Relaxed structures: P21/c SrNb2O6(010) on Pnma Sb2S3(100)

1 cell of SrNb2O6(010) on 2 of Sb2S3(100), with [100] along [010]; the film is strained by +2.0% and −0.2% in the plane and −0.9% along its normal. The learned potential PET-MAD placed the film on the substrate, for up to three pairs of terminations. DFT then relaxed up to 6 Å on each side of the interface, with the rest of the substrate held and the rest of the film rigid, and the same atoms of each slab alone.

The strained slab of P21/c SrNb2O6(010) alone (28 Nb, 84 O and 14 Sr atoms), relaxed in r2SCAN+rVV10:
126
Lattice="7.6777 0 0 0 11.2201 0 0 0 32" pbc="T T F"
O 2.79 4.832 6.556
O 6.838 4.832 6.558
O 4.81 6.856 6.906
O 2.602 1.746 6.993
O 7.022 1.742 6.984
Nb 6.652 6.476 7.549
O 0.97 6.76 7.472
Nb 2.94 6.478 7.55
Nb 2.864 3.311 7.787
Nb 6.768 3.306 7.783
Sr 4.816 9.921 7.77
O 4.814 3.454 7.88
Sr 0.97 0.1 7.993
O 0.971 3.638 8.403
O 3.088 8.337 8.374
O 6.536 8.333 8.382
O 3.131 5.527 9.064
O 6.474 5.53 9.068
O 3.153 10.97 9.189
O 6.479 10.964 9.189
O 3.152 2.643 9.75
O 6.471 2.63 9.741
O 0.982 9.296 9.701
O 0.975 0.979 10.332
Sr 0.967 5.398 10.316
Nb 2.859 8.986 10.269
Nb 6.854 8.995 10.258
O 4.814 9.022 10.438
Nb 2.879 1.004 10.622
Nb 6.61 0.996 10.644
Sr 4.809 4.456 10.626
O 2.51 7.407 11.217
O 7.124 7.422 11.243
O 4.805 0.861 11.25
O 2.669 10.32 11.661
O 6.951 10.331 11.664
O 2.626 4.701 12.012
O 6.988 4.71 12.006
O 4.798 6.417 12.44
O 2.533 1.781 12.492
O 7.114 1.796 12.463
Sr 4.81 10.121 13.045
O 4.816 3.412 13.076
Nb 2.834 6.609 13.095
Nb 6.565 6.601 13.06
Nb 2.951 3.399 13.374
Nb 6.897 3.415 13.407
O 0.966 6.598 13.389
Sr 0.973 11.113 13.423
O 0.984 3.597 14.031
O 3.25 8.232 13.973
O 6.348 8.219 14.001
O 3.157 5.312 14.459
O 6.472 5.302 14.461
O 3.156 10.922 14.777
O 6.474 10.91 14.776
O 6.342 2.604 15.23
O 0.984 9.203 15.202
O 3.253 2.622 15.26
O 0.967 0.995 15.845
Sr 0.973 5.5 15.814
Nb 6.896 9.026 15.828
Nb 2.948 9.009 15.861
Nb 2.834 1.001 16.14
Nb 6.564 0.991 16.176
Sr 4.81 4.511 16.189
O 4.815 9.024 16.157
O 2.53 7.391 16.744
O 4.798 0.802 16.796
O 7.114 7.408 16.774
O 2.623 10.31 17.223
O 6.99 10.321 17.229
O 2.626 4.701 17.548
O 6.988 4.71 17.542
O 2.533 1.781 18.028
O 7.114 1.796 17.999
O 4.798 6.417 17.976
O 4.816 3.412 18.612
Nb 2.834 6.609 18.631
Nb 6.565 6.601 18.596
Sr 4.81 10.121 18.581
Nb 2.951 3.399 18.91
Nb 6.897 3.415 18.943
O 0.966 6.598 18.925
Sr 0.973 11.113 18.959
O 3.25 8.232 19.509
O 6.348 8.219 19.537
O 0.984 3.597 19.567
O 3.157 5.312 19.995
O 6.472 5.302 19.997
O 3.116 10.922 20.332
O 6.514 10.908 20.333
O 3.272 2.604 20.784
O 6.336 2.591 20.76
O 0.981 9.166 20.751
Sr 0.972 5.573 21.374
Nb 2.916 9.005 21.389
Nb 6.864 9.023 21.364
O 0.973 0.977 21.574
Nb 2.926 1.02 21.725
Nb 6.609 1.017 21.74
Sr 4.815 4.579 21.686
O 4.808 9.055 21.669
O 4.803 0.711 22.285
O 2.636 7.369 22.258
O 6.991 7.387 22.266
O 2.627 10.249 22.812
O 6.987 10.258 22.816
O 2.631 4.468 22.916
O 7.002 4.471 22.913
O 2.714 1.653 23.639
O 6.916 1.66 23.627
O 4.814 6.357 23.603
Sr 4.815 9.944 24.017
O 0.972 6.579 24.136
Sr 0.97 0.117 24.213
Nb 2.93 6.707 24.222
Nb 6.697 6.716 24.223
Nb 2.839 3.524 24.431
Nb 6.803 3.532 24.433
O 4.817 3.237 24.502
O 3.206 8.27 25.016
O 6.423 8.276 25.021
O 0.974 3.144 25.083
O 3.004 5.173 25.432
O 6.625 5.176 25.432
